Relaxed structures from a DFT study of Pt(MeCp)Me3 adsorbed on bare C54-TiSi2(001)

They can include metastable forms and reference structures, such as a clean host or a free molecule. Learned potentials proposed many of the starting structures, and made any amorphous part.

A slab (64 Si and 32 Ti atoms), relaxed in vdW-DF2 with the first 48 atoms held:
96
Lattice="12.8861 0 0 -1.8106 12.8293 0 0 0 27.729" pbc="T T F"
Si 5.096 0.261 5.135
Ti 2.303 0.802 5.135
Si 12.396 1.342 5.135
Si 9.702 1.865 5.135
Ti 6.909 2.405 5.135
Si 4.116 2.946 5.135
Si 1.421 3.468 5.135
Ti 11.515 4.009 5.135
Si 8.722 4.55 5.135
Si 6.028 5.072 5.135
Ti 3.235 5.613 5.135
Si 0.442 6.154 5.135
Si 10.634 6.676 5.135
Ti 7.841 7.217 5.135
Si 5.048 7.757 5.135
Si 2.354 8.28 5.135
Ti -0.44 8.82 5.135
Si 9.654 9.361 5.135
Si 6.959 9.883 5.135
Ti 4.166 10.424 5.135
Si 1.373 10.964 5.135
Si -1.321 11.486 5.135
Ti 8.773 12.027 5.135
Si 5.979 12.568 5.135
Ti 0 0 7.319
Si 10.093 0.541 7.319
Si 7.399 1.063 7.319
Ti 4.606 1.604 7.319
Si 1.813 2.144 7.319
Si 12.005 2.666 7.319
Ti 9.212 3.207 7.319
Si 6.419 3.749 7.319
Si 3.725 4.27 7.319
Ti 0.931 4.811 7.319
Si 11.025 5.352 7.319
Si 8.331 5.873 7.319
Ti 5.538 6.415 7.319
Si 2.745 6.956 7.319
Si 0.05 7.478 7.319
Ti 10.144 8.019 7.319
Si 7.35 8.559 7.319
Si 4.656 9.081 7.319
Ti 1.864 9.622 7.319
Si -0.929 10.163 7.319
Si 9.262 10.685 7.319
Ti 6.469 11.226 7.319
Si 3.677 11.766 7.319
Si 0.982 12.288 7.319
Si 10.244 4.225 9.399
Si 4.757 5.232 9.446
Ti 6.406 0.013 9.539
Si 3.712 0.62 9.547
Si 0.911 1.02 9.525
Ti 11.044 1.62 9.538
Si 8.345 2.145 9.505
Si 5.388 2.81 9.479
Ti 2.731 3.224 9.511
Si -0.024 3.806 9.533
Ti 7.432 4.806 9.498
Si 1.822 5.905 9.484
Si 9.374 6.833 9.524
Si 1.071 8.536 9.498
Si 10.936 9.115 9.499
Si 5.512 10.207 9.505
Ti 0 11.229 9.523
Si 10.04 11.849 9.487
Si 7.432 12.251 9.501
Ti -0.86 6.431 9.616
Si 6.443 7.382 9.57
Ti 8.299 9.585 9.607
Si 2.787 10.631 9.576
Ti 3.78 7.954 9.653
Si 6.881 2.884 11.356
Si 3.259 5.338 11.358
Si -0.468 8.87 11.366
Ti 8.707 0.794 11.614
Ti 0.365 2.401 11.605
Ti 9.972 5.242 11.591
Si 8.067 7.089 11.552
Ti 10.551 10.587 11.613
Ti 2.311 12.07 11.642
Si -0.492 12.653 11.641
Si 2.992 1.678 11.674
Ti 5.869 5.739 11.722
Ti 1.507 7.266 11.712
Ti 6.049 8.857 11.656
Si 7.654 11.12 11.735
Si 5.148 11.395 11.677
Si 11.558 0.285 11.834
Si 0.282 4.96 11.782
Si 3.227 9.546 11.863
Si 10.668 2.405 12.268
Si 6.123 0.699 12.361
Si 11.829 6.778 12.502
Si 4.026 7.445 12.609
Si 8.601 9.208 12.649
